Relaxed structures from a DFT study of one Mn atom on free-standing graphene with a divacancy whose 4 rim atoms each carry one H

They can include metastable forms and reference structures, such as a clean host or a free molecule. Learned potentials proposed many of the starting structures, and made any amorphous part.

A slab (C70H4Mn, net moment 1 μB), relaxed in r2SCAN+rVV10:
75
Lattice="14.7285 0 0 -7.3642 12.7552 0 0 0 14" pbc="T T F"
H 6.026 12.697 5.443
H -6.63 11.58 5.487
H -0.295 1.368 5.859
C 5.406 12.324 6.255
C 7.977 10.915 6.358
C 6.714 10.212 6.512
C 5.466 10.915 6.498
C 11.617 0.34 6.591
C 11.668 1.767 6.737
C -0.528 1.791 6.846
C 6.73 8.834 6.832
C 4.264 10.245 6.836
C -5.528 10.257 6.783
C 3.045 12.398 6.829
C 10.435 2.473 6.894
C 12.901 2.467 6.877
C 7.966 8.135 6.907
C 9.198 8.854 6.914
C 3.045 10.973 6.893
C 9.188 0.354 6.96
C 9.2 1.77 6.956
C 10.433 3.887 7.005
C 7.972 6.729 7.031
C -4.304 8.144 7.045
C 5.51 8.14 7.008
C 4.279 8.846 7.018
C 1.825 10.275 7.05
C -4.325 10.99 7
C 0.596 12.402 7.048
C 6.731 0.355 7.098
C 6.745 1.772 7.129
C 7.973 2.478 7.062
C -1.841 3.875 7.077
C 7.975 3.895 7.087
C 9.201 4.6 7.057
C 11.659 4.593 7.065
C -3.073 6.015 7.112
C 6.745 6.021 7.108
C 9.201 6.016 7.061
C 5.519 6.732 7.137
C 10.427 6.726 7.076
C -1.855 8.149 7.138
C -3.083 8.858 7.071
C 1.828 8.86 7.149
C -3.09 10.278 7.06
C -0.631 10.277 7.121
C -1.863 10.986 7.104
C 0.595 10.985 7.077
C -1.866 12.403 7.111
C 4.263 0.352 7.188
C 0.654 2.533 7.245
C 5.516 2.48 7.229
C 5.522 3.903 7.234
C -0.618 4.611 7.209
C 6.747 4.606 7.153
C -0.624 6.022 7.226
C 4.294 6.033 7.245
C -1.853 6.732 7.16
C 0.601 8.153 7.205
C 3.056 8.151 7.161
C -0.629 8.861 7.158
C -4.329 12.4 7.19
C 4.293 1.78 7.289
C 0.624 3.931 7.31
C 3.074 3.921 7.346
C 4.301 4.62 7.289
C 1.838 6.044 7.319
C 0.605 6.739 7.267
C 3.065 6.743 7.261
Mn 7.235 12.518 7.348
C 1.848 1.826 7.387
C 3.077 2.507 7.354
C 1.848 4.633 7.364
C 1.8 0.371 7.517
H 1.444 0.059 8.557

A slab (C70H4Mn, net moment 1 μB), relaxed in r2SCAN+rVV10:
75
Lattice="14.7285 0 0 -7.3642 12.7552 0 0 0 14" pbc="T T F"
H -6.754 11.876 5.482
H 13.689 0.142 5.696
C 7.959 10.865 5.849
C 6.728 10.223 5.969
C 5.478 10.963 5.998
C 5.435 12.354 5.966
C 6.73 8.832 6.232
C -5.555 10.261 6.202
C 4.271 10.258 6.238
C 11.66 0.342 6.311
C 7.965 8.134 6.335
C 3.054 10.98 6.346
C 5.507 8.135 6.365
C 4.278 8.848 6.357
C 9.192 8.841 6.352
C 1.826 10.276 6.447
C -4.323 11.007 6.429
C 3.058 12.396 6.391
C 9.201 0.353 6.504
C 9.211 1.77 6.54
C 6.747 6.02 6.527
C 9.203 6.02 6.528
C 5.517 6.73 6.507
C 7.973 6.721 6.464
C 10.427 6.735 6.524
C -4.307 8.148 6.465
C -1.854 8.161 6.534
C 3.057 8.151 6.488
C -3.08 8.869 6.475
C -0.625 8.868 6.536
C 1.828 8.863 6.494
C -3.084 10.288 6.472
C -0.628 10.283 6.524
C -1.856 10.993 6.53
C 0.602 10.988 6.504
C 0.608 12.405 6.529
C 6.747 0.361 6.584
C 6.752 1.777 6.626
C 11.68 1.761 6.565
C 7.985 2.48 6.59
C 10.453 2.47 6.572
C 7.98 3.898 6.597
C 10.439 3.894 6.607
C 6.752 4.606 6.611
C 9.21 4.601 6.581
C 11.661 4.612 6.623
C -3.072 6.029 6.581
C 4.291 6.031 6.615
C -1.849 6.744 6.594
C 0.606 6.747 6.648
C 3.063 6.741 6.602
C 0.602 8.159 6.561
C -4.312 12.434 6.649
C -1.848 12.414 6.581
C 4.298 0.374 6.683
C 5.528 2.49 6.712
C -1.84 3.913 6.728
C 5.526 3.906 6.693
C 4.298 4.62 6.721
C -0.621 6.041 6.678
C 1.837 6.041 6.692
C 4.299 1.787 6.793
C 12.899 2.489 6.81
C 3.075 3.927 6.837
C -0.616 4.626 6.781
C 1.844 4.634 6.816
C 3.077 2.513 6.922
C 0.617 3.933 6.892
H -6.438 12.705 6.931
C 1.89 0.412 7.003
C 1.865 1.817 7.079
C -0.619 1.872 7.144
C 0.611 2.53 7.088
H 14.081 0.836 7.439
Mn -5.292 11.31 8.518

A slab (C70H4Mn, net moment 3 μB), relaxed in r2SCAN+rVV10:
75
Lattice="14.7285 0 0 -7.3642 12.7552 0 0 0 14" pbc="T T F"
H 13.665 0.13 5.291
H -6.723 11.896 5.261
C 7.979 10.871 5.591
C 5.426 12.349 5.615
C 6.747 10.228 5.666
C 5.483 10.959 5.674
C 6.74 8.832 5.92
C 4.278 10.255 5.927
C 11.661 0.334 5.995
C 5.513 8.131 6.029
C 7.972 8.136 6.039
C 4.284 8.842 6.031
C -5.542 10.265 5.967
C 9.196 8.847 6.085
C 3.06 10.973 6.05
C 3.064 12.389 6.103
C 9.206 0.347 6.225
C 9.214 1.763 6.25
C 4.295 6.024 6.239
C 6.752 6.015 6.189
C 9.203 6.016 6.244
C 3.067 6.733 6.241
C 5.521 6.725 6.153
C 7.976 6.719 6.158
C -4.304 8.146 6.212
C 3.062 8.144 6.156
C -3.082 8.862 6.233
C 1.831 8.856 6.191
C 1.83 10.269 6.161
C -4.32 10.998 6.227
C 0.607 10.979 6.241
C 6.753 0.353 6.316
C 6.759 1.768 6.331
C 11.684 1.759 6.26
C 7.988 2.472 6.291
C 10.454 2.467 6.277
C 5.528 3.896 6.326
C 7.983 3.892 6.286
C 10.439 3.889 6.331
C 4.303 4.609 6.327
C 6.757 4.601 6.268
C 9.209 4.598 6.292
C -3.073 6.026 6.326
C 1.839 6.032 6.331
C -1.85 6.739 6.337
C 0.608 6.737 6.332
C 10.429 6.731 6.263
C -1.855 8.155 6.284
C 0.604 8.153 6.269
C -0.622 8.861 6.279
C -3.092 10.288 6.251
C -0.624 10.276 6.28
C -1.854 10.986 6.308
C -1.843 12.4 6.343
C 0.613 12.398 6.262
C 4.3 0.352 6.445
C 5.531 2.481 6.38
C 3.079 3.911 6.416
C 1.845 4.623 6.42
C 11.658 4.606 6.365
C -0.619 6.032 6.391
C 4.306 1.777 6.467
C 3.089 2.503 6.507
C 12.886 2.482 6.533
C -1.848 3.902 6.471
C 0.621 3.929 6.519
C -0.616 4.62 6.486
C -4.297 12.401 6.501
C 1.864 1.799 6.648
C 0.624 2.516 6.658
C 1.903 0.394 6.814
C -0.61 1.849 6.838
H 14.107 0.775 6.894
H -6.386 12.604 6.867
Mn 0.852 1.444 8.739

A slab (C70H4Mn, net moment 1 μB), relaxed in r2SCAN+rVV10:
75
Lattice="14.7285 0 0 -7.3642 12.7552 0 0 0 14" pbc="T T F"
H 13.453 0.097 5.577
H -6.641 11.7 5.58
C 6.708 10.197 6.369
C 5.476 10.908 6.369
C 7.958 10.925 6.394
C 5.481 12.355 6.391
C 6.728 8.817 6.59
C 4.27 10.236 6.59
C 11.671 0.345 6.746
C 5.503 8.119 6.725
C 7.975 8.134 6.728
C 4.279 8.826 6.726
C 3.055 10.974 6.731
C 9.198 8.858 6.805
C -5.538 10.281 6.752
C 3.071 12.396 6.805
C 9.211 0.35 6.934
C 6.751 6.016 6.914
C 9.211 6.02 6.935
C 5.521 6.718 6.893
C 7.981 6.726 6.853
C 3.057 8.141 6.894
C -4.303 8.153 6.931
C 1.833 8.856 6.917
C 1.834 10.276 6.86
C 0.607 10.988 6.946
C 6.749 0.359 7.044
C 9.22 1.77 6.969
C 11.694 1.755 6.986
C 7.99 2.48 7.016
C 10.454 2.471 6.989
C 7.988 3.895 7.005
C 10.445 3.889 7.016
C 6.757 4.606 7.017
C 9.215 4.6 6.985
C -3.065 6.024 7.028
C 4.299 6.027 7.031
C 3.069 6.737 7.031
C 10.432 6.735 6.958
C -1.849 8.16 7.014
C 0.61 8.155 7.017
C -3.079 8.871 6.971
C -0.622 8.866 7.009
C -3.088 10.29 7.001
C -0.625 10.281 6.997
C -4.329 11.006 6.998
C -1.856 10.991 7.032
C 0.615 12.403 6.97
Mn 7.357 12.745 7.01
C 6.758 1.773 7.073
C 5.533 3.906 7.127
C 11.671 4.606 7.053
C -1.844 6.74 7.062
C 0.615 6.746 7.121
C -1.847 12.411 7.073
C 4.292 0.365 7.201
C 5.532 2.485 7.172
C 12.905 2.477 7.231
C -1.831 3.9 7.182
C 4.311 4.622 7.162
C -0.615 6.034 7.16
C 1.846 6.045 7.158
C -4.31 12.416 7.245
C 4.309 1.786 7.292
C 3.087 3.936 7.32
C -0.609 4.626 7.277
C 1.863 4.643 7.317
C 3.095 2.524 7.437
C 0.637 3.943 7.429
C 1.876 0.404 7.598
C -0.592 1.829 7.59
C 1.887 1.851 7.636
C 0.657 2.562 7.631
H 14.001 1.065 8.417
H -6.085 12.662 8.423

A slab (C70H4Mn, net moment 1 μB), relaxed in r2SCAN+rVV10:
75
Lattice="14.7285 0 0 -7.3642 12.7552 0 0 0 14" pbc="T T F"
H -0.565 1.219 5.797
H 7.907 11.513 5.823
C -0.556 1.882 6.744
C 7.915 10.872 6.789
C 6.752 0.356 6.941
C -1.844 12.407 6.943
C 0.612 12.399 6.95
Mn 14.726 0 6.976
C 9.207 0.347 6.958
C 4.3 0.369 6.952
C 4.318 1.791 6.972
C 6.765 1.771 6.975
C 9.222 1.765 7.01
C 11.688 1.757 7.039
C 1.891 1.865 7.045
C 3.109 2.534 6.983
C 5.543 2.486 6.991
C 7.995 2.475 7.022
C 12.909 2.496 6.991
C 0.665 2.573 6.966
C 3.091 3.938 7.029
C 5.539 3.901 7.048
C 4.255 10.223 7.046
C 6.696 10.182 7.036
C -5.547 10.259 7.019
C -0.632 10.28 7.026
C 1.821 10.269 7.021
C -4.326 10.999 7.038
C -1.859 10.99 7.005
C 0.598 10.984 6.989
C 3.046 10.965 7.017
C 3.063 12.386 6.985
C 11.66 0.329 7.079
C 10.454 2.468 7.058
C -1.831 3.909 7.13
C 7.992 3.888 7.09
C 10.447 3.886 7.126
C 0.637 3.958 7.098
C -0.609 4.635 7.129
C 1.862 4.644 7.113
C 4.315 4.619 7.063
C 6.764 4.598 7.104
C 9.218 4.593 7.141
C 1.841 6.046 7.137
C 4.297 6.022 7.122
C 0.608 6.748 7.141
C 3.066 6.733 7.122
C 3.048 8.136 7.09
C -1.855 8.162 7.138
C 0.599 8.157 7.104
C 4.272 8.819 7.083
C -3.084 8.869 7.131
C -0.63 8.867 7.09
C 1.824 8.854 7.069
C -3.091 10.287 7.058
C 5.472 10.892 7.116
C -4.298 12.428 7.051
C 1.896 0.459 7.245
C 11.667 4.607 7.177
C -3.068 6.025 7.202
C -0.619 6.043 7.158
C 6.755 6.007 7.162
C 9.213 6.01 7.191
C -1.85 6.745 7.177
C 5.522 6.709 7.164
C 7.982 6.712 7.188
C 10.432 6.729 7.21
C -4.303 8.148 7.192
C 5.5 8.111 7.167
C 7.972 8.12 7.175
C 6.726 8.797 7.161
C 9.194 8.846 7.163
C 5.466 12.301 7.292
H 1.297 0.121 8.177
H 6.076 12.663 8.203

A slab (C70H4Mn, net moment 3 μB), relaxed in r2SCAN+rVV10:
75
Lattice="14.7285 0 0 -7.3642 12.7552 0 0 0 14" pbc="T T F"
H 13.698 0.169 5.9
H -6.74 11.967 5.894
C 6.723 10.242 6.09
C 5.471 10.965 6.093
C 7.941 10.948 6.242
C 5.474 12.372 6.246
C 5.499 8.141 6.347
C 6.727 8.835 6.27
C 4.264 8.854 6.348
C 4.251 10.264 6.273
C 7.966 8.156 6.417
C 3.044 10.998 6.421
C 11.659 0.366 6.518
C 6.745 6.037 6.538
C 5.511 6.738 6.489
C 7.971 6.744 6.517
C 3.044 8.163 6.489
C 1.82 8.881 6.539
C 9.192 8.88 6.512
C -5.549 10.301 6.513
C 1.819 10.296 6.52
C 3.058 12.421 6.518
C 9.201 0.375 6.626
C 6.751 4.624 6.637
C 4.283 6.043 6.598
C 9.202 6.04 6.613
C 3.055 6.752 6.598
C 10.422 6.756 6.641
C -4.312 8.177 6.62
C 0.593 8.18 6.636
C 0.594 11.01 6.616
C 0.603 12.425 6.646
C 6.744 0.381 6.709
C 6.752 1.799 6.719
C 9.212 1.79 6.67
C 7.983 2.502 6.685
C 10.449 2.489 6.723
C 5.524 3.923 6.714
C 7.979 3.917 6.665
C 10.437 3.916 6.731
C 4.293 4.636 6.722
C 9.209 4.623 6.669
C -3.079 6.052 6.705
C 1.831 6.057 6.721
C -1.855 6.768 6.715
C 0.599 6.767 6.712
C -1.861 8.185 6.681
C -3.092 8.894 6.666
C -0.634 8.889 6.664
C -3.106 10.315 6.72
C -0.637 10.308 6.67
C -4.336 11.023 6.749
C -1.863 11.018 6.731
C 11.678 1.777 6.753
C 5.529 2.512 6.775
C 11.656 4.636 6.751
C -0.626 6.065 6.772
C -1.849 12.433 6.753
C 4.295 0.394 6.865
C 4.299 1.81 6.889
C -1.843 3.938 6.864
C 3.073 3.944 6.862
C -0.618 4.65 6.887
C 1.843 4.654 6.861
C 3.083 2.535 6.989
C 12.899 2.52 6.975
C 0.617 3.959 6.988
C -4.304 12.452 6.973
C 1.877 1.839 7.23
C 0.617 2.566 7.23
C 1.929 0.454 7.294
C -0.609 1.919 7.297
H 14.111 0.886 7.593
H -6.327 12.684 7.585
Mn 6.487 11.268 8.106
